Relaxed structures: P21/c LaTaO4(001) on Cmcm La3TaO7(001)

2 cells of LaTaO4(001) on 2 of La3TaO7(001), with [100] along [010]; the film is strained by +0.4% and −1.2% in the plane and +0.2% along its normal. The learned potential PET-MAD placed the film on the substrate, for up to three pairs of terminations. DFT then relaxed up to 6 Å on each side of the interface, with the rest of the substrate held and the rest of the film rigid, and the same atoms of each slab alone.

The interface (50 La, 150 O and 30 Ta atoms), relaxed in r2SCAN+rVV10:
230
Lattice="-4.2081 6.2433 0 -9.2628 -6.2433 0 0 0 50.4" pbc="T T F"
O -9.532 -3.408 6.537
O -9.265 1.31 6.526
O -2.53 1.31 6.526
O -7.004 2.835 6.537
La -13.352 -0.172 6.828
La -6.617 -0.172 6.828
Ta -8.837 3.112 6.939
Ta -2.101 3.112 6.939
O -6.568 -2.549 6.954
O -11.167 -1.118 6.961
O -4.432 -1.118 6.961
O -4.041 3.694 6.954
La -10.086 0.312 8.549
La -3.351 0.312 8.549
O -8.174 -5.349 8.627
La -8.291 -3.019 8.55
O -7.965 -0.669 8.621
O -1.229 -0.669 8.621
O -5.647 0.894 8.627
La -5.764 3.225 8.55
O -8.587 2.718 8.746
O -1.851 2.718 8.746
O -6.55 -2.727 10.392
O -11.006 -1.199 10.387
O -4.271 -1.199 10.387
O -4.023 3.517 10.392
La -6.71 -0.038 10.637
La -4.183 6.205 10.637
Ta -8.818 3.091 10.691
Ta -2.082 3.091 10.691
O -9.42 -3.518 10.889
O -9.203 1.169 10.895
O -2.468 1.169 10.895
O -6.893 2.725 10.889
La -7.574 -3.288 12.577
O -4.904 -2.717 12.577
O -7.83 -0.97 12.577
La -10.108 -0.456 12.577
La -3.373 -0.456 12.577
O -12.161 0.651 12.577
O -5.425 0.651 12.577
La -5.047 2.955 12.577
O -2.377 3.527 12.577
O -5.303 5.273 12.577
O -9.432 -3.503 14.248
O -9.212 1.186 14.248
O -2.477 1.186 14.248
O -6.905 2.741 14.248
Ta -4.631 -3.122 14.514
La -6.736 0 14.514
La 0 0 14.514
Ta -2.104 3.122 14.514
O -6.566 -2.741 14.781
O -10.994 -1.186 14.781
O -4.259 -1.185 14.781
O -4.039 3.503 14.781
O -8.168 -5.273 16.452
La -8.424 -2.955 16.452
O -8.046 -0.651 16.452
O -1.31 -0.651 16.452
La -10.098 0.456 16.452
La -3.362 0.456 16.452
O -5.641 0.97 16.452
O -8.567 2.717 16.452
O -1.831 2.717 16.452
La -5.897 3.288 16.452
O -6.566 -2.741 18.122
O -10.994 -1.186 18.122
O -4.259 -1.185 18.122
O -4.039 3.503 18.122
Ta -4.631 -3.122 18.389
La -6.736 0 18.389
La 0 0 18.389
Ta -2.104 3.122 18.389
O -9.432 -3.503 18.656
O -9.212 1.186 18.656
O -2.477 1.186 18.656
O -6.905 2.741 18.656
O -5.42 0.684 20.233
La -7.575 -3.318 20.316
O -11.63 -2.616 20.301
O -7.84 -1.015 20.283
La -10.105 -0.469 20.301
O -12.154 0.64 20.316
La -4.979 2.958 20.337
O -5.288 5.285 20.328
O -4.978 -2.753 20.369
La -3.378 -0.481 20.354
O -2.854 1.409 21.806
O -9.438 -3.435 21.96
O -9.085 1.152 22.014
O -6.963 2.84 21.988
La -6.83 0.181 22.114
Ta -11.371 -3.099 22.245
Ta -4.666 -3.068 22.338
La -4.149 6.129 22.278
O -4.574 -1.153 22.488
O -11.02 -1.105 22.573
O -4.025 3.668 22.608
O -6.616 -3.271 22.741
O -1.756 -0.746 23.456
O -8.056 -0.697 24.02
O -5.777 0.996 23.977
O -1.739 2.541 24.041
La -3.431 0.549 24.136
La -10.084 0.596 24.102
La -8.492 -2.936 24.221
La -5.949 3.377 24.16
O -8.491 2.929 24.349
O -12.636 0.535 24.721
O -4.424 2.338 25.75
O -10.087 -1.034 25.77
O -6.577 -2.638 25.934
La -6.671 -0.029 25.873
O -4.422 -0.966 26.133
La -11.419 -2.953 26.191
O -1.854 0.578 26.161
Ta -4.74 -2.873 26.416
O -8.977 1.352 26.449
Ta -9.231 -5.827 26.469
O -9.193 -3.832 26.48
O -6.865 3.36 26.724
O -4.215 4.712 26.795
O -11.626 0.691 27.427
Ta -9.873 -0.173 27.532
Ta -5.127 2.896 27.48
O -7.96 -0.729 27.757
O -5.668 1.119 27.897
O -3.272 2.358 28.031
La -7.813 -3.087 28.24
O -10.356 -1.891 28.168
La -3.124 0.047 28.189
O -5.184 -2.777 28.34
O -0.7 0.389 28.578
O -9.686 0.52 29.412
O -5.234 3.579 29.354
La -7.179 0.587 29.728
La -2.593 3.749 29.829
O -4.622 -0.551 30.026
O -9.251 -3.63 30.067
O -7.036 -1.709 30.224
O -2.453 1.432 30.353
Ta -5.171 -2.29 30.543
Ta -0.575 0.842 30.467
O -12.251 0.012 30.594
O -7.656 3.088 30.565
O -6.269 -3.89 31.234
O -1.637 -0.769 31.234
Ta -10.386 0.412 31.289
Ta -5.755 3.533 31.289
O -10.537 -1.581 31.544
O -5.905 1.54 31.544
O -8.556 0.18 31.78
O -3.925 3.301 31.78
La -8.455 -2.529 32.099
La -3.824 0.592 32.099
O -9.582 -4.815 32.429
O -4.951 -1.693 32.429
O -10.927 0.523 33.225
O -6.295 3.645 33.225
La -12.064 -1.765 33.554
La -7.432 1.356 33.554
O -7.325 -1.366 33.876
O -2.694 1.756 33.876
O -9.981 -2.716 34.111
O -5.349 0.406 34.111
Ta -10.125 -4.705 34.367
O -5.402 -3.527 34.419
Ta -5.494 -1.584 34.367
O -0.771 -0.406 34.419
O -8.247 -4.314 35.067
O -3.615 -1.192 35.067
Ta -10.679 1.122 35.118
Ta -6.048 4.244 35.118
O -8.782 0.51 35.376
O -4.151 3.632 35.376
O -11.171 -0.65 35.608
O -6.54 2.472 35.608
La -8.692 -1.781 35.928
La -4.06 1.341 35.928
O -6.144 -1.571 36.26
O -1.512 1.55 36.26
O -10.591 1.662 37.055
O -5.959 4.784 37.055
La -8.043 1.874 37.385
La -3.411 4.996 37.385
O -10.193 -2.375 37.706
O -5.562 0.747 37.706
O -7.951 -0.418 37.938
O -3.32 2.704 37.938
Ta -6.056 -1.024 38.196
Ta -1.424 2.097 38.196
O -8.909 -4.954 38.25
O -4.278 -1.832 38.25
Ta -7.029 -4.585 38.883
O -7.151 -2.651 38.879
Ta -2.398 -1.463 38.883
O -2.52 0.471 38.879
O -11.376 -0.312 39.212
O -6.745 2.81 39.212
O -9.428 1.522 39.463
O -4.797 4.643 39.463
La -9.293 -1.327 39.758
La -4.661 1.795 39.758
O -10.476 -3.53 40.052
O -5.845 -0.408 40.052
O -7.704 -4.491 40.846
O -3.073 -1.369 40.846
La -12.908 -0.567 41.319
La -8.276 2.555 41.319
O -8.21 -0.095 41.561
O -3.578 3.026 41.561
O -10.748 -1.468 41.808
O -6.117 1.654 41.808
O -6.3 -2.247 42.042
O -1.668 0.875 42.042
Ta -11.001 -3.445 42.201
Ta -6.369 -0.324 42.201
Ta -7.356 -3.945 42.586
Ta -2.725 -0.823 42.586
O -9.012 -3.02 42.966
O -4.38 0.101 42.966
O -9.725 1.799 43.046
O -5.093 4.921 43.046
O -11.965 0.629 43.308
O -7.333 3.75 43.308
La -9.531 -0.44 43.51
La -4.899 2.682 43.51
O -7.118 -0.212 43.882
O -2.487 2.91 43.882

The strained slab of P21/c LaTaO4(001) alone (20 La, 80 O and 20 Ta atoms), relaxed in r2SCAN+rVV10:
120
Lattice="-4.2081 6.2433 0 -9.2628 -6.2433 0 0 0 32" pbc="T T F"
O -10.068 -0.878 6.869
O -5.436 2.244 6.869
La -11.137 -3.025 7.244
La -6.506 0.097 7.244
O -6.439 -2.549 7.432
O -1.808 0.573 7.431
O -9.14 -4.036 7.686
O -4.509 -0.915 7.685
O -8.726 1.541 7.782
O -4.094 4.663 7.783
Ta -9.372 -5.937 8.154
Ta -4.741 -2.816 8.154
Ta -9.863 -0.135 8.548
Ta -5.231 2.987 8.548
O -11.62 0.657 8.706
O -6.989 3.779 8.706
O -7.935 -0.644 8.935
O -3.303 2.478 8.935
O -10.32 -1.919 9.203
O -5.689 1.202 9.203
La -7.897 -2.982 9.423
La -3.266 0.14 9.422
O -5.378 -2.934 9.891
O -0.747 0.188 9.891
O -9.743 0.403 10.681
O -5.112 3.525 10.681
La -7.256 0.654 10.985
La -2.624 3.775 10.985
O -9.289 -3.666 11.273
O -4.658 -0.545 11.273
O -7.093 -1.658 11.524
O -2.461 1.463 11.525
Ta -5.222 -2.267 11.858
O -12.314 0.003 11.866
Ta -0.59 0.855 11.858
O -7.682 3.125 11.866
O -6.279 -3.876 12.491
O -1.647 -0.754 12.491
Ta -10.396 0.426 12.545
Ta -5.765 3.547 12.545
O -10.547 -1.567 12.801
O -5.915 1.554 12.801
O -8.566 0.194 13.036
O -3.935 3.316 13.036
La -8.465 -2.515 13.356
La -3.834 0.606 13.356
O -9.593 -4.801 13.686
O -4.961 -1.679 13.686
O -10.937 0.537 14.482
O -6.305 3.659 14.482
La -12.074 -1.751 14.81
La -7.442 1.371 14.81
O -7.336 -1.352 15.132
O -2.704 1.77 15.132
O -9.991 -2.702 15.367
O -5.359 0.42 15.367
Ta -10.136 -4.691 15.624
Ta -5.504 -1.569 15.624
O -5.413 -3.513 15.675
O -0.781 -0.392 15.675
O -8.257 -4.299 16.323
O -3.626 -1.178 16.323
Ta -10.689 1.136 16.375
Ta -6.058 4.258 16.375
O -8.792 0.524 16.633
O -4.161 3.646 16.633
O -11.182 -0.636 16.864
O -6.55 2.486 16.864
La -8.702 -1.767 17.185
La -4.071 1.355 17.185
O -6.154 -1.557 17.516
O -1.522 1.564 17.516
O -10.601 1.676 18.312
O -5.97 4.798 18.312
La -8.053 1.888 18.642
La -3.421 5.01 18.642
O -10.204 -2.361 18.962
O -5.572 0.761 18.962
O -7.961 -0.404 19.195
O -3.33 2.718 19.195
O -8.92 -4.939 19.506
O -4.288 -1.818 19.506
Ta -6.066 -1.01 19.453
Ta -1.434 2.111 19.453
Ta -7.039 -4.571 20.139
O -7.162 -2.636 20.136
Ta -2.408 -1.449 20.139
O -2.53 0.485 20.136
O -11.386 -0.298 20.468
O -6.755 2.824 20.468
O -9.438 1.536 20.72
O -4.807 4.657 20.72
La -9.303 -1.313 21.014
La -4.671 1.809 21.014
O -10.486 -3.516 21.308
O -5.855 -0.394 21.308
O -7.714 -4.477 22.102
O -3.083 -1.355 22.102
La -12.918 -0.553 22.576
La -8.287 2.569 22.576
O -8.22 -0.081 22.817
O -3.588 3.04 22.817
O -10.759 -1.453 23.065
O -6.127 1.668 23.065
O -6.31 -2.233 23.299
O -1.678 0.889 23.299
Ta -11.011 -3.431 23.458
Ta -6.38 -0.31 23.458
Ta -7.367 -3.931 23.842
Ta -2.735 -0.809 23.842
O -9.022 -3.006 24.223
O -4.391 0.115 24.223
O -9.735 1.813 24.302
O -5.103 4.935 24.302
O -11.975 0.643 24.564
O -7.344 3.765 24.564
La -9.541 -0.425 24.767
La -4.909 2.696 24.767
O -7.128 -0.198 25.138
O -2.497 2.924 25.138

The interface (50 La, 150 O and 30 Ta atoms), relaxed in r2SCAN+rVV10:
230
Lattice="-4.2081 6.2433 0 -9.2628 -6.2433 0 0 0 50.4" pbc="T T F"
O -8.528 2.657 6.546
O -1.793 2.657 6.546
O -7.96 -5.176 6.578
La -8.605 -3.038 6.629
O -8.208 -0.805 6.581
O -1.473 -0.805 6.581
La -9.952 0.588 6.621
La -3.217 0.588 6.621
O -5.433 1.067 6.578
La -6.077 3.206 6.629
O -6.591 -2.692 8.112
O -11.026 -1.144 8.11
O -4.291 -1.144 8.11
O -4.063 3.551 8.112
La -13.363 -0.158 8.314
La -6.628 -0.158 8.314
Ta -4.654 -3.089 8.379
Ta -2.127 3.154 8.379
O -9.322 1.249 8.745
O -2.587 1.249 8.745
O -9.451 -3.385 8.75
O -6.924 2.858 8.75
O -7.805 -0.982 10.316
O -12.157 0.623 10.321
O -5.421 0.623 10.321
O -5.278 5.261 10.316
La -7.554 -3.319 10.362
O -4.929 -2.681 10.352
La -10.088 -0.487 10.363
La -3.353 -0.487 10.363
La -5.027 2.925 10.362
O -2.401 3.562 10.352
O -9.432 -3.503 12
O -9.212 1.186 12
O -2.477 1.186 12
O -6.905 2.741 12
Ta -4.631 -3.122 12.267
La -6.736 0 12.267
La 0 0 12.267
Ta -2.104 3.122 12.267
O -6.566 -2.741 12.533
O -10.994 -1.186 12.533
O -4.259 -1.185 12.533
O -4.039 3.503 12.533
O -8.168 -5.273 14.204
La -8.424 -2.955 14.204
O -8.046 -0.651 14.204
O -1.31 -0.651 14.204
La -10.098 0.456 14.204
La -3.362 0.456 14.204
O -5.641 0.97 14.204
O -8.567 2.717 14.204
O -1.831 2.717 14.204
La -5.897 3.288 14.204
O -6.566 -2.741 15.874
O -10.994 -1.186 15.874
O -4.259 -1.185 15.874
O -4.039 3.503 15.874
Ta -4.631 -3.122 16.141
La -6.736 0 16.141
La 0 0 16.141
Ta -2.104 3.122 16.141
O -9.432 -3.503 16.408
O -9.212 1.186 16.408
O -2.477 1.186 16.408
O -6.905 2.741 16.408
La -7.574 -3.288 18.078
O -4.904 -2.717 18.078
O -7.83 -0.97 18.078
La -10.108 -0.456 18.078
La -3.373 -0.456 18.078
O -12.161 0.651 18.078
O -5.425 0.651 18.078
La -5.047 2.955 18.078
O -2.377 3.527 18.078
O -5.303 5.273 18.078
O -9.432 -3.543 19.746
O -9.264 1.228 19.703
O -2.405 1.129 19.763
O -6.914 2.759 19.838
La -9.311 -6.153 19.967
Ta -4.65 -3.11 20
La -6.67 -0.058 20.03
Ta -2.107 3.108 20.053
O -6.59 -2.649 20.248
O -10.956 -1.236 20.285
O -4.275 -1.163 20.273
O -4.035 3.373 20.32
O -8.117 -5.253 21.831
La -10.07 0.446 21.917
O -8.746 2.736 21.933
La -8.462 -2.914 21.965
O -1.209 -0.748 22.001
O -7.992 -0.56 21.966
La -3.281 0.443 21.987
O -5.58 0.943 22.039
O -1.826 2.671 21.994
La -5.886 3.211 22.044
O -10.795 -1.357 23.406
O -6.73 -2.455 23.619
O -4.303 -1.136 23.705
La -13.159 -0.228 23.703
Ta -4.75 -3.126 23.841
La -6.686 -0.059 23.905
O -3.843 3.552 23.896
Ta -11.247 -3.156 24.002
O -9.281 -3.865 24.097
O -2.449 1.164 24.097
O -7.158 2.543 24.051
O -9.824 1.423 24.199
La -7.586 -3.548 25.655
O -5.158 -2.635 25.743
O -0.836 -0.498 25.72
La -3.247 -0.374 25.803
O -10.665 -2.377 25.94
O -8.159 -1.135 26.046
O -5.781 0.819 26.09
O -11.677 0.147 26.313
Ta -9.95 -0.693 26.616
O -3.446 1.839 26.596
Ta -5.221 2.458 26.936
O -6.92 3.423 26.871
O -9.053 1.109 27.199
Ta -4.26 6.026 27.413
Ta -8.82 3.012 27.496
O -9.026 -4.481 27.59
O -4.168 4.059 27.614
O -4.499 -1.205 27.849
O -6.501 -2.974 27.937
O -1.815 0.111 28.014
La -6.648 -0.476 28.082
La -1.925 2.672 28.134
O -10.048 -1.24 28.402
O -5.59 1.779 28.625
O -12.892 -0.262 29.408
O -8.302 2.817 29.404
La -7.618 -4.252 29.66
La -2.974 -1.102 29.702
O -7.737 -1.449 30.017
O -3.102 1.66 30.016
O -9.696 -3.264 30.222
O -5.056 -0.168 30.337
O -9.678 0.621 30.519
Ta -9.548 -1.313 30.561
Ta -4.916 1.785 30.576
O -5.033 3.743 30.579
O -11.438 -1.704 31.22
O -6.807 1.418 31.22
Ta -8.572 2.23 31.275
Ta -3.941 5.352 31.275
O -6.268 -3.404 31.53
O -1.637 -0.283 31.53
O -8.524 -5.351 31.766
O -3.893 -2.23 31.766
La -6.366 -1.12 32.085
La -1.734 2.002 32.085
O -8.907 -1.307 32.415
O -4.276 1.815 32.415
O -8.672 1.688 33.211
O -4.041 4.809 33.211
La -11.22 1.492 33.539
La -6.588 4.614 33.539
O -9.495 -3.631 33.861
O -4.863 -0.509 33.861
O -7.111 -2.464 34.097
O -2.48 0.658 34.097
Ta -9.009 -1.851 34.353
O -10.777 -1.037 34.404
Ta -4.378 1.271 34.353
O -6.146 2.085 34.404
O -7.941 -0.257 35.053
Ta -8.024 1.692 35.104
O -3.31 2.865 35.053
Ta -3.392 4.814 35.104
O -12.511 0.558 35.362
O -7.879 3.68 35.362
O -9.851 1.901 35.593
O -5.22 5.022 35.593
La -5.761 -1.62 35.914
La -1.129 1.502 35.914
O -9.242 -2.458 36.245
O -4.611 0.664 36.245
O -12.122 -1.55 37.041
O -7.49 1.572 37.041
La -10.969 0.732 37.371
La -6.337 3.854 37.371
O -6.875 -2.789 37.691
O -2.243 0.333 37.691
O -8.851 -4.566 37.924
O -4.22 -1.444 37.924
Ta -8.702 -2.581 38.182
O -8.783 -0.631 38.236
Ta -4.071 0.54 38.182
O -4.152 2.491 38.236
O -10.62 -2.987 38.865
O -5.989 0.134 38.865
Ta -7.736 0.974 38.868
Ta -3.104 4.095 38.868
O -9.615 1.584 39.197
O -4.983 4.706 39.197
O -11.816 -0.42 39.449
O -7.184 2.702 39.449
La -5.565 -2.347 39.744
La -0.934 0.775 39.744
O -8.051 -2.617 40.038
O -3.42 0.504 40.038
O -7.902 0.313 40.831
O -3.271 3.434 40.831
La -10.425 0.26 41.305
La -5.794 3.382 41.305
O -8.649 -4.927 41.547
O -4.018 -1.805 41.547
O -6.242 -3.644 41.794
O -1.611 -0.522 41.794
O -9.926 -2.349 42.028
O -5.295 0.772 42.028
Ta -8.17 -3.135 42.187
Ta -3.539 -0.014 42.187
Ta -7.266 0.43 42.571
Ta -2.634 3.552 42.571
O -7.03 -1.451 42.952
O -11.669 -0.799 43.031
O -2.398 1.67 42.952
O -7.038 2.323 43.031
O -8.963 0.686 43.293
O -4.332 3.807 43.293
La -4.832 -2.901 43.496
La -0.201 0.221 43.496
O -8.347 -3.871 43.867
O -3.716 -0.75 43.867
